Relaxed point defects in AlS (P63/mmc)

Each is one defect in a periodic cell, named by the atoms that it adds and removes. Nearby atoms may have rearranged, and its site needn't be the most stable one. Unless it was free, the lattice is the bulk crystal's, which may come from another functional.

One interstitial S atom (Al36S37, charge +3, atomic moments summing to 0.5 μB), loosely relaxed in r2SCAN+rVV10:
73
Lattice="10.6902 0 0 5.3451 9.258 0 0 0 15.903" pbc="T T T"
S 10.686 4.192 1.482
S 5.333 7.292 1.538
S 1.79 1.115 1.593
S 5.345 1.113 1.56
S 8.887 1.116 1.586
S 3.579 4.206 1.584
S 7.102 4.209 1.563
S 8.913 7.311 1.586
S 12.462 7.31 1.56
Al 3.589 2.146 2.615
Al 10.678 2.105 2.583
Al 7.094 2.157 2.622
Al 5.344 5.264 2.632
Al 8.844 5.26 2.578
Al 12.518 5.273 2.579
Al 7.096 8.299 2.608
Al 10.695 8.339 2.64
Al 14.26 8.3 2.617
Al 10.668 2.139 5.155
Al 3.597 2.173 5.199
Al 7.079 2.178 5.197
Al 5.341 5.284 5.232
Al 8.819 5.302 5.175
Al 12.534 5.316 5.179
Al 7.084 8.314 5.212
Al 14.265 8.314 5.209
Al 10.692 8.365 5.22
S 8.889 1.148 6.188
S 1.775 1.155 6.173
S 3.555 4.229 6.245
S 10.677 4.284 6.215
S 8.895 7.325 6.242
S 5.338 1.148 6.296
S 7.121 4.228 6.263
S 5.334 7.32 6.315
S 12.471 7.323 6.27
Al 10.675 4.246 8.613
S 10.702 2.039 8.709
S 12.567 5.139 9.403
S 8.809 5.151 9.449
S 7.179 1.925 9.625
S 7.106 8.176 9.62
S 10.686 8.168 9.619
S 3.507 1.908 9.65
S 5.333 5.004 9.724
S 14.266 8.16 9.771
Al 3.471 3.973 10.646
Al 7.194 3.981 10.643
Al 8.912 7.126 10.637
Al 12.414 7.065 10.65
Al 5.347 0.967 10.678
Al 5.396 7.09 10.709
S 10.716 2.094 10.782
Al 1.975 0.763 10.939
Al 8.745 0.858 10.884
Al 3.507 3.955 13.243
Al 7.183 3.967 13.232
Al 12.417 7.046 13.24
Al 5.353 0.952 13.285
Al 5.42 7.085 13.29
Al 8.927 7.103 13.251
Al 1.942 0.8 13.485
Al 8.829 0.91 13.546
S 5.348 4.981 14.19
S 14.249 8.042 14.279
S 10.696 8.134 14.293
S 10.737 1.858 14.365
S 3.627 1.978 14.425
S 7.082 1.995 14.425
S 8.847 5.078 14.383
S 12.578 5.086 14.454
S 7.172 8.013 14.46
Al 10.705 4.023 14.952

Al in place of one S atom (Al37S35, charge +3), relaxed in r2SCAN+rVV10:
72
Lattice="10.6902 0 0 5.3451 9.258 0 0 0 15.903" pbc="T T T"
S 1.859 1.024 1.647
S 8.905 1.029 1.642
S 10.723 4.189 1.647
S 3.596 4.136 1.744
S 7.163 4.138 1.749
S 5.381 7.223 1.748
S 5.384 1.059 1.774
S 8.942 7.223 1.75
S 12.514 7.223 1.77
Al 10.725 2.08 2.502
Al 3.579 2.078 2.763
Al 7.185 2.077 2.767
Al 5.377 5.163 2.781
Al 8.951 5.159 2.762
Al 12.496 5.152 2.763
Al 10.721 8.249 2.788
Al 7.159 8.262 2.76
Al 14.297 8.271 2.765
Al 10.718 2.076 5.045
Al 3.625 2.124 5.372
Al 7.141 2.122 5.378
Al 5.377 5.163 5.379
Al 8.891 5.177 5.377
Al 12.557 5.169 5.373
Al 7.145 8.198 5.375
Al 10.722 8.25 5.363
Al 14.312 8.21 5.376
S 1.707 1.114 6.391
S 5.383 1.058 6.42
S 9.056 1.114 6.407
S 10.727 4.008 6.395
S 8.942 7.222 6.442
S 12.512 7.223 6.424
S 3.605 4.142 6.456
S 7.155 4.145 6.454
S 5.383 7.213 6.452
Al 10.748 2.083 8.021
S 3.499 2.045 9.521
S 7.131 2.039 9.523
S 5.32 5.126 9.518
S 8.897 5.093 9.542
S 12.429 5.093 9.526
S 7.077 8.24 9.541
S 10.655 8.207 9.47
S 14.239 8.236 9.525
Al 1.801 0.99 10.636
Al 5.312 0.974 10.56
Al 3.556 4.109 10.594
Al 7.083 4.104 10.601
Al 10.668 4.161 10.648
Al 5.315 7.163 10.6
Al 8.9 7.196 10.559
Al 12.41 7.199 10.561
Al 8.737 0.926 10.702
Al 5.308 0.984 13.165
Al 3.547 4.103 13.176
Al 7.068 4.098 13.187
Al 5.302 7.153 13.186
Al 8.887 7.187 13.155
Al 12.417 7.19 13.165
Al 1.71 1.021 13.252
Al 8.875 1.007 13.303
Al 10.649 4.055 13.261
S 3.525 2.033 14.188
S 7.066 2.037 14.225
S 8.865 5.127 14.195
S 12.435 5.121 14.191
S 7.092 8.199 14.191
S 10.648 8.203 14.224
S 14.208 8.182 14.226
S 10.646 2.028 14.309
S 5.305 5.117 14.255

Al in place of one S atom (Al37S35, charge -1), relaxed in r2SCAN+rVV10:
72
Lattice="10.6902 0 0 5.3451 9.258 0 0 0 15.903" pbc="T T T"
S 1.796 1.046 1.624
S 5.363 1.041 1.639
S 8.931 1.047 1.62
S 3.583 4.133 1.629
S 7.142 4.133 1.633
S 10.707 4.128 1.626
S 5.363 7.214 1.634
S 8.927 7.217 1.624
S 12.487 7.219 1.635
Al 3.577 2.075 2.67
Al 7.147 2.072 2.67
Al 10.706 2.072 2.67
Al 5.359 5.157 2.675
Al 8.924 5.16 2.67
Al 12.489 5.156 2.67
Al 7.145 8.243 2.669
Al 10.703 8.241 2.675
Al 14.271 8.247 2.67
Al 3.577 2.074 5.261
Al 7.148 2.072 5.261
Al 10.706 2.072 5.254
Al 5.36 5.157 5.26
Al 8.925 5.16 5.262
Al 12.489 5.156 5.261
Al 7.145 8.244 5.262
Al 10.704 8.242 5.257
Al 14.271 8.248 5.261
S 1.794 1.047 6.301
S 5.364 1.043 6.291
S 8.933 1.048 6.305
S 3.583 4.132 6.302
S 7.143 4.133 6.298
S 10.708 4.125 6.301
S 5.364 7.215 6.297
S 8.928 7.218 6.302
S 12.488 7.218 6.293
S 3.577 2.056 9.438
S 7.076 2.051 9.443
S 12.479 5.146 9.445
S 8.87 5.139 9.473
S 7.11 8.191 9.475
S 14.226 8.185 9.451
S 5.333 5.134 9.712
S 10.669 8.21 9.659
Al 5.32 1.074 10.603
Al 7.19 4.036 10.596
Al 3.469 4.052 10.594
Al 12.503 7.148 10.602
Al 8.839 7.153 10.6
Al 5.314 7.292 10.596
Al 2.141 0.815 10.704
Al 8.556 0.827 10.685
Al 10.685 4.53 10.708
Al 10.688 2.052 11.26
Al 8.841 7.153 13.146
Al 2.029 0.887 13.206
Al 8.629 0.871 13.203
Al 5.315 1.067 13.156
Al 7.158 4.041 13.185
Al 3.497 4.063 13.187
Al 10.689 4.39 13.208
Al 12.495 7.143 13.154
Al 5.308 7.26 13.182
S 10.668 2.038 13.767
S 5.331 5.132 14.103
S 10.664 8.206 14.108
S 8.845 5.128 14.333
S 7.091 8.177 14.33
S 3.585 2.076 14.373
S 7.063 2.063 14.368
S 12.505 5.138 14.365
S 14.234 8.168 14.355

Al in place of one S atom (Al37S35, charge -3), loosely relaxed in r2SCAN+rVV10:
72
Lattice="10.6902 0 0 5.3451 9.258 0 0 0 15.903" pbc="T T T"
S 3.613 4.159 1.641
S 7.183 4.163 1.61
S 5.4 7.257 1.622
S 1.821 1.09 1.694
S 5.401 1.055 1.679
S 8.948 1.078 1.696
S 10.74 4.158 1.698
S 8.95 7.253 1.68
S 12.518 7.264 1.686
Al 3.639 2.115 2.721
Al 10.716 2.095 2.744
Al 5.395 5.186 2.699
Al 8.931 5.181 2.704
Al 12.546 5.201 2.715
Al 7.152 8.275 2.715
Al 10.735 8.269 2.74
Al 7.146 2.133 2.755
Al 14.318 8.256 2.757
Al 7.209 2.048 5.311
Al 3.664 2.107 5.276
Al 10.75 2.122 5.349
Al 5.407 5.194 5.271
Al 8.941 5.194 5.292
Al 12.563 5.231 5.276
Al 7.168 8.289 5.304
Al 10.748 8.278 5.311
Al 14.279 8.349 5.321
S 1.861 1.097 6.346
S 5.405 1.068 6.349
S 3.631 4.169 6.32
S 7.186 4.155 6.34
S 10.761 4.215 6.31
S 5.396 7.259 6.341
S 8.948 7.251 6.336
S 12.53 7.262 6.351
S 9.05 1.136 6.539
Al 10.571 1.938 8.826
S 3.552 1.988 9.581
S 7.034 1.994 9.615
S 5.294 5.096 9.598
S 8.83 5.139 9.59
S 12.425 5.133 9.576
S 7.107 8.129 9.597
S 10.642 8.179 9.624
S 14.174 8.152 9.618
Al 10.606 3.857 10.418
Al 1.553 1.038 10.455
Al 5.288 0.991 10.646
Al 8.988 1.053 10.591
Al 3.486 4.05 10.572
Al 7.095 4.055 10.596
Al 8.855 7.144 10.647
Al 12.432 7.136 10.643
Al 5.297 7.175 10.601
Al 10.634 4.026 13.04
Al 1.713 0.973 13.068
Al 8.813 0.946 13.159
Al 5.291 0.98 13.215
Al 3.503 4.056 13.159
Al 7.077 4.052 13.184
Al 12.423 7.146 13.211
Al 5.288 7.154 13.19
Al 8.863 7.151 13.207
S 3.475 2.003 14.225
S 10.629 1.994 14.182
S 5.285 5.084 14.232
S 8.877 5.064 14.215
S 12.394 5.055 14.21
S 7.067 8.191 14.236
S 7.065 2.014 14.285
S 10.64 8.176 14.283
S 14.205 8.158 14.29

Al in place of one S atom (Al37S35, charge -2, atomic moments summing to 0.4 μB), loosely relaxed in r2SCAN+rVV10:
72
Lattice="10.6902 0 0 5.3451 9.258 0 0 0 15.903" pbc="T T T"
S 3.627 4.171 1.627
S 7.188 4.167 1.623
S 5.404 7.262 1.626
S 1.842 1.094 1.672
S 5.415 1.07 1.654
S 8.973 1.093 1.67
S 10.755 4.172 1.672
S 8.968 7.262 1.664
S 12.535 7.272 1.664
Al 3.646 2.122 2.695
Al 7.175 2.124 2.713
Al 10.747 2.114 2.721
Al 5.405 5.198 2.685
Al 8.954 5.193 2.691
Al 12.552 5.207 2.691
Al 7.173 8.283 2.698
Al 10.749 8.282 2.716
Al 14.326 8.282 2.716
Al 3.664 2.114 5.263
Al 7.189 2.096 5.283
Al 10.764 2.131 5.318
Al 5.413 5.205 5.271
Al 8.959 5.211 5.272
Al 12.559 5.231 5.264
Al 7.189 8.293 5.281
Al 10.755 8.289 5.298
Al 14.309 8.312 5.293
S 1.871 1.1 6.32
S 5.416 1.084 6.338
S 3.634 4.176 6.311
S 7.192 4.174 6.322
S 10.767 4.218 6.297
S 5.411 7.264 6.327
S 8.965 7.261 6.325
S 12.543 7.27 6.333
S 9.003 1.116 6.394
Al 10.646 2.009 8.772
S 3.467 1.953 9.63
S 7.09 1.966 9.637
S 5.248 5.044 9.596
S 8.791 5.139 9.585
S 12.382 5.097 9.615
S 7.079 8.088 9.597
S 10.62 8.163 9.618
S 14.181 8.17 9.626
Al 1.485 0.93 10.546
Al 10.523 3.902 10.507
Al 5.28 0.972 10.638
Al 9.097 1.06 10.625
Al 3.447 4.021 10.612
Al 7.067 4.042 10.605
Al 5.274 7.122 10.606
Al 12.414 7.135 10.644
Al 8.838 7.132 10.666
Al 1.707 0.948 13.139
Al 10.609 4.069 13.115
Al 5.283 0.973 13.21
Al 8.874 0.977 13.196
Al 3.487 4.049 13.195
Al 7.064 4.059 13.196
Al 5.284 7.135 13.2
Al 8.845 7.139 13.233
Al 12.412 7.141 13.217
S 3.483 1.988 14.246
S 10.649 2.022 14.245
S 12.394 5.072 14.249
S 7.073 2.001 14.259
S 5.271 5.072 14.254
S 8.841 5.071 14.272
S 7.05 8.166 14.277
S 10.631 8.174 14.281
S 14.201 8.169 14.271

S in place of one Al atom (Al35S37, charge +1), loosely relaxed in r2SCAN+rVV10:
72
Lattice="10.6902 0 0 5.3451 9.258 0 0 0 15.903" pbc="T T T"
S 8.7 0.921 1.366
S 5.221 1.009 1.564
S 3.595 4.143 1.624
S 7.136 4.125 1.562
S 12.387 7.115 1.57
S 5.352 7.221 1.559
S 8.879 7.188 1.654
S 1.718 1.205 1.918
S 10.798 3.963 1.914
Al 7.125 1.98 2.486
Al 14.182 8.283 2.486
Al 5.383 5.177 2.635
Al 8.794 5.135 2.737
Al 7.061 8.139 2.736
Al 10.687 8.237 2.655
Al 3.697 2.165 2.78
Al 12.617 5.211 2.777
S 11.018 2.243 3.083
Al 7.146 2.125 5.095
Al 14.317 8.226 5.096
Al 10.755 8.278 5.249
Al 3.726 2.147 5.341
Al 5.403 5.188 5.256
Al 8.902 5.2 5.302
Al 12.619 5.251 5.337
Al 7.166 8.204 5.302
Al 10.886 2.179 5.577
S 9.015 1.1 6.064
S 1.937 1.038 6.322
S 5.486 1.064 6.315
S 7.167 4.114 6.294
S 10.769 4.256 6.327
S 8.975 7.246 6.33
S 5.357 7.252 6.298
S 12.565 7.319 6.31
S 3.658 4.181 6.397
S 10.645 2.025 9.548
S 3.522 2.029 9.562
S 7.089 2.027 9.57
S 5.306 5.115 9.57
S 8.868 5.115 9.557
S 12.431 5.114 9.564
S 7.087 8.199 9.558
S 10.648 8.199 9.562
S 14.213 8.203 9.568
Al 1.739 1.001 10.604
Al 5.305 0.998 10.611
Al 8.869 1 10.622
Al 3.524 4.087 10.613
Al 7.09 4.088 10.613
Al 10.648 4.084 10.604
Al 5.307 7.174 10.613
Al 8.869 7.172 10.611
Al 12.431 7.174 10.611
Al 1.727 1.001 13.196
Al 5.292 0.997 13.201
Al 8.863 0.997 13.217
Al 3.514 4.081 13.205
Al 7.083 4.086 13.201
Al 10.642 4.073 13.196
Al 5.302 7.17 13.201
Al 8.863 7.169 13.204
Al 12.422 7.164 13.202
S 7.069 2.029 14.238
S 5.297 5.11 14.245
S 10.642 8.196 14.248
S 14.205 8.185 14.239
S 3.505 2.022 14.251
S 10.645 2.025 14.26
S 8.869 5.109 14.253
S 12.416 5.103 14.25
S 7.082 8.204 14.251

S in place of one Al atom (Al35S37, charge -1), loosely relaxed in r2SCAN+rVV10:
72
Lattice="10.6902 0 0 5.3451 9.258 0 0 0 15.903" pbc="T T T"
S 2.154 0.932 1.216
S 12.541 7.247 1.549
S 7.189 4.149 1.64
S 10.744 4.103 1.632
S 3.644 4.179 1.588
S 8.996 7.205 1.582
S 5.572 1.084 1.673
S 5.371 7.284 1.709
S 9.104 1.134 2.052
Al 3.576 2.036 2.467
Al 12.449 5.143 2.545
Al 7.247 8.414 2.529
Al 9.052 5.157 2.594
Al 10.757 8.233 2.613
Al 5.404 5.185 2.657
Al 7.175 2.199 2.845
Al 14.227 8.187 2.767
S 10.619 1.206 3.487
Al 3.503 2.099 5.088
Al 12.455 5.183 5.144
Al 7.148 8.275 5.118
Al 5.331 5.177 5.239
Al 8.837 5.206 5.184
Al 10.682 8.226 5.22
Al 14.157 8.231 5.32
Al 7.043 2.145 5.399
Al 10.49 1.982 5.58
S 1.756 1.062 6.247
S 3.526 4.128 6.226
S 10.635 4.13 6.208
S 5.353 7.269 6.236
S 5.228 1.056 6.26
S 8.883 7.244 6.279
S 7.097 4.215 6.388
S 12.396 7.16 6.363
S 8.716 0.989 6.524
S 3.54 2.051 9.599
S 7.103 2.057 9.599
S 10.676 2.052 9.589
S 5.326 5.139 9.569
S 8.895 5.135 9.597
S 12.445 5.134 9.586
S 7.11 8.227 9.592
S 10.671 8.224 9.578
S 14.232 8.218 9.596
Al 5.326 1.017 10.633
Al 8.894 1.026 10.629
Al 3.548 4.121 10.625
Al 7.104 4.12 10.634
Al 10.675 4.106 10.649
Al 5.331 7.189 10.628
Al 8.897 7.199 10.634
Al 12.445 7.192 10.634
Al 1.763 1.022 10.653
Al 1.769 1.026 13.248
Al 5.345 1.022 13.216
Al 8.912 1.031 13.215
Al 3.56 4.129 13.208
Al 7.117 4.117 13.224
Al 10.684 4.1 13.244
Al 5.336 7.191 13.214
Al 8.903 7.196 13.224
Al 12.455 7.198 13.225
S 3.57 2.072 14.229
S 10.674 2.046 14.287
S 7.127 2.052 14.256
S 5.337 5.142 14.266
S 8.897 5.138 14.262
S 12.467 5.14 14.262
S 7.113 8.209 14.251
S 10.678 8.23 14.268
S 14.244 8.229 14.252

S in place of one Al atom (Al35S37, charge -3), relaxed in r2SCAN+rVV10:
72
Lattice="10.6902 0 0 5.3451 9.258 0 0 0 15.903" pbc="T T T"
S 1.983 0.979 1.237
S 8.739 0.998 1.24
S 8.951 7.184 1.491
S 12.474 7.193 1.5
S 3.581 4.152 1.597
S 7.145 4.157 1.596
S 5.357 7.271 1.723
S 5.356 1.081 1.768
S 10.717 4.009 1.775
Al 7.241 8.421 2.517
Al 14.179 8.448 2.53
Al 3.401 2.03 2.551
Al 7.307 2.031 2.553
Al 5.361 5.165 2.629
Al 9.003 5.159 2.577
Al 12.418 5.167 2.579
Al 10.707 8.181 2.584
S 10.707 0.771 3.908
Al 7.093 8.476 5.084
Al 14.3 8.481 5.098
Al 3.486 2.09 5.171
Al 7.227 2.09 5.172
Al 5.358 5.18 5.186
Al 8.882 5.255 5.159
Al 12.528 5.25 5.161
Al 10.703 8.173 5.182
Al 10.706 1.894 5.739
S 5.357 1.073 6.097
S 5.355 7.284 6.118
S 10.71 4.128 6.157
S 3.582 4.158 6.255
S 7.141 4.166 6.254
S 8.905 7.252 6.292
S 12.503 7.25 6.29
S 1.957 1.043 6.585
S 8.761 1.057 6.594
S 3.549 2.065 9.634
S 7.107 2.062 9.629
S 10.675 2.052 9.633
S 5.329 5.147 9.578
S 8.898 5.139 9.605
S 12.451 5.139 9.598
S 7.111 8.23 9.621
S 10.672 8.233 9.58
S 14.234 8.231 9.624
Al 3.554 4.135 10.647
Al 7.105 4.13 10.646
Al 5.33 7.193 10.646
Al 8.906 7.203 10.643
Al 12.442 7.201 10.642
Al 1.772 1.027 10.681
Al 5.331 1.018 10.654
Al 8.887 1.029 10.678
Al 10.678 4.118 10.663
Al 5.329 1.026 13.229
Al 3.553 4.13 13.231
Al 7.104 4.126 13.231
Al 5.331 7.189 13.223
Al 8.902 7.199 13.236
Al 12.444 7.195 13.235
Al 1.763 1.031 13.274
Al 8.894 1.033 13.272
Al 10.677 4.1 13.253
S 14.238 8.208 14.25
S 3.56 2.073 14.252
S 7.093 2.071 14.255
S 10.671 2.057 14.3
S 5.328 5.147 14.28
S 8.892 5.138 14.265
S 12.454 5.139 14.272
S 7.108 8.208 14.258
S 10.673 8.233 14.277

S in place of one Al atom (Al35S37, charge -2, atomic moments summing to 0.4 μB), relaxed in r2SCAN+rVV10:
72
Lattice="10.6902 0 0 5.3451 9.258 0 0 0 15.903" pbc="T T T"
S 2.007 1.077 1.178
S 8.834 1.026 1.392
S 12.466 7.221 1.511
S 3.596 4.181 1.633
S 7.153 4.165 1.572
S 8.892 7.249 1.644
S 5.382 1.109 1.729
S 5.335 7.257 1.72
S 10.722 4.041 1.774
Al 7.105 8.541 2.402
Al 3.444 2.053 2.537
Al 7.299 2.066 2.565
Al 8.988 5.141 2.586
Al 12.418 5.194 2.581
Al 10.73 8.241 2.594
Al 14.17 8.413 2.576
Al 5.398 5.156 2.65
S 10.936 0.594 3.914
Al 8.862 5.192 5.144
Al 3.524 2.075 5.182
Al 7.213 2.115 5.176
Al 5.388 5.149 5.215
Al 12.525 5.237 5.154
Al 10.73 8.22 5.173
Al 14.218 8.332 5.159
Al 7.019 8.476 5.275
Al 10.771 1.877 5.706
S 5.38 1.078 6.15
S 10.711 4.1 6.128
S 3.582 4.148 6.241
S 5.318 7.234 6.21
S 8.871 7.269 6.183
S 7.156 4.151 6.312
S 12.456 7.219 6.333
S 8.818 1.028 6.483
S 1.985 1.074 6.646
S 3.547 2.064 9.631
S 7.104 2.058 9.597
S 10.666 2.053 9.608
S 5.324 5.144 9.565
S 8.89 5.14 9.589
S 12.441 5.138 9.578
S 7.103 8.228 9.601
S 10.662 8.23 9.566
S 14.225 8.227 9.604
Al 5.334 1.016 10.64
Al 3.545 4.139 10.634
Al 7.1 4.121 10.632
Al 10.671 4.116 10.648
Al 5.322 7.191 10.632
Al 8.894 7.202 10.632
Al 12.434 7.196 10.63
Al 1.761 1.026 10.662
Al 8.881 1.028 10.656
Al 5.336 1.023 13.219
Al 8.89 1.034 13.25
Al 3.546 4.141 13.215
Al 7.101 4.12 13.225
Al 10.671 4.105 13.242
Al 5.321 7.193 13.214
Al 8.892 7.201 13.225
Al 12.437 7.196 13.227
Al 1.755 1.033 13.255
S 3.56 2.077 14.221
S 14.229 8.215 14.247
S 7.098 2.065 14.259
S 10.665 2.058 14.286
S 5.324 5.148 14.27
S 8.885 5.143 14.261
S 12.449 5.141 14.269
S 7.1 8.213 14.251
S 10.662 8.231 14.273

One interstitial Al atom (Al77S76, charge +2, atomic moments summing to 0.4 μB), relaxed in r2SCAN+rVV10:
153
Lattice="12.4719 9.258 0 -1.7817 15.43 0 3.5634 0 15.903" pbc="T T T"
Al -0.001 0.003 0
S 0.001 4.102 1.641
S 3.563 4.122 1.62
S 1.784 7.2 1.63
S 5.35 7.206 1.63
S 8.923 7.211 1.643
S 0.005 10.288 1.623
S 3.56 10.29 1.63
S 7.125 10.286 1.623
S 1.77 13.381 1.641
S 5.34 13.376 1.622
S 8.911 13.376 1.619
S 3.567 16.46 1.619
S 7.129 16.46 1.623
S 10.694 16.455 1.626
S 8.907 19.547 1.622
S 5.352 19.552 1.625
S 10.745 10.257 1.674
S -0.054 16.43 1.673
S 10.69 22.694 1.675
Al 1.787 5.154 2.686
Al 5.355 5.151 2.677
Al 0.002 8.222 2.679
Al 3.565 8.231 2.682
Al 7.12 8.232 2.688
Al 1.787 11.31 2.688
Al 5.338 11.323 2.677
Al 8.854 11.35 2.679
Al 3.572 14.405 2.682
Al 7.12 14.407 2.673
Al 10.687 14.409 2.685
Al 1.838 17.523 2.675
Al 5.356 17.495 2.674
Al 8.911 17.479 2.674
Al 10.692 20.512 2.68
Al 7.126 20.57 2.687
Al 10.639 8.201 2.791
Al 12.472 11.379 2.789
Al 0.054 14.373 2.788
Al 3.563 2.061 5.278
Al 5.351 5.146 5.269
Al 1.782 5.153 5.279
Al 3.566 8.23 5.273
Al 7.123 8.228 5.282
Al 1.789 11.313 5.281
Al 5.346 11.32 5.269
Al 8.91 11.317 5.283
Al 3.571 14.4 5.275
Al 7.126 14.405 5.266
Al 10.691 14.41 5.279
Al 5.353 17.492 5.266
Al 8.912 17.486 5.268
Al 12.472 17.485 5.272
Al 7.124 20.574 5.281
Al 10.691 20.576 5.283
Al 10.68 8.226 5.365
Al 12.471 11.331 5.364
Al 0.011 14.396 5.361
S 3.565 4.115 6.31
S 1.783 7.206 6.32
S 5.344 7.199 6.32
S 3.57 10.287 6.318
S 7.129 10.29 6.313
S 1.803 13.365 6.347
S 5.351 13.375 6.316
S 8.909 13.374 6.311
S 12.473 13.398 6.349
S 3.564 16.462 6.305
S 7.13 16.46 6.312
S 10.689 16.463 6.32
S 5.345 19.544 6.318
S 8.912 19.546 6.312
S 12.471 19.547 6.313
S 1.796 1.038 6.356
S 8.891 7.192 6.352
S 10.678 10.296 6.361
S 10.692 22.618 6.36
S 3.562 2.07 9.543
S 3.576 14.392 9.541
S 12.458 23.65 9.546
S 1.783 5.141 9.59
S 5.342 5.142 9.591
S 8.909 5.144 9.585
S 3.564 8.225 9.582
S 7.124 8.228 9.59
S 10.689 8.225 9.597
S 1.781 11.291 9.554
S 5.345 11.314 9.591
S 8.903 11.313 9.586
S 12.451 11.323 9.556
S 7.125 14.398 9.589
S 10.684 14.401 9.584
S 5.362 17.496 9.55
S 8.91 17.489 9.583
S 12.471 17.482 9.582
S 10.689 20.573 9.592
Al 14.242 10.292 10.541
Al 1.783 13.357 10.539
Al 3.574 16.462 10.537
Al 3.562 4.112 10.62
Al 7.129 4.114 10.622
Al 1.782 7.203 10.63
Al 5.342 7.202 10.635
Al 8.901 7.196 10.636
Al 3.562 10.278 10.623
Al 7.127 10.283 10.637
Al 10.682 10.288 10.627
Al 5.344 13.37 10.619
Al 8.908 13.368 10.633
Al 12.465 13.375 10.622
Al 7.13 16.46 10.62
Al 10.688 16.458 10.63
Al 8.903 19.542 10.633
Al 12.472 19.535 10.624
Al 10.691 22.627 10.624
Al 14.199 10.314 13.114
Al 1.781 13.309 13.114
Al 3.615 16.486 13.111
Al 7.128 4.118 13.216
Al 3.561 4.176 13.223
Al 5.343 7.208 13.228
Al 8.898 7.193 13.229
Al 12.416 7.166 13.227
Al 3.567 10.279 13.218
Al 7.134 10.281 13.23
Al 10.681 10.283 13.22
Al 5.399 13.339 13.223
Al 8.916 13.365 13.226
Al 12.467 13.378 13.215
Al 7.134 16.456 13.214
Al 10.689 16.457 13.22
Al 14.251 16.466 13.224
Al 8.899 19.537 13.226
Al 12.467 19.535 13.217
S 3.563 1.993 14.227
S 14.307 8.259 14.23
S 3.509 14.431 14.229
S 5.346 5.141 14.281
S 8.902 5.136 14.277
S 3.559 8.233 14.277
S 7.125 8.228 14.28
S 10.687 8.228 14.284
S 5.343 11.312 14.283
S 8.914 11.312 14.28
S 12.484 11.307 14.261
S 7.129 14.402 14.279
S 10.694 14.399 14.272
S 14.248 14.4 14.28
S 5.331 17.477 14.259
S 8.904 17.482 14.272
S 12.469 17.489 14.273
S 10.69 20.566 14.282
S 14.252 20.586 14.262
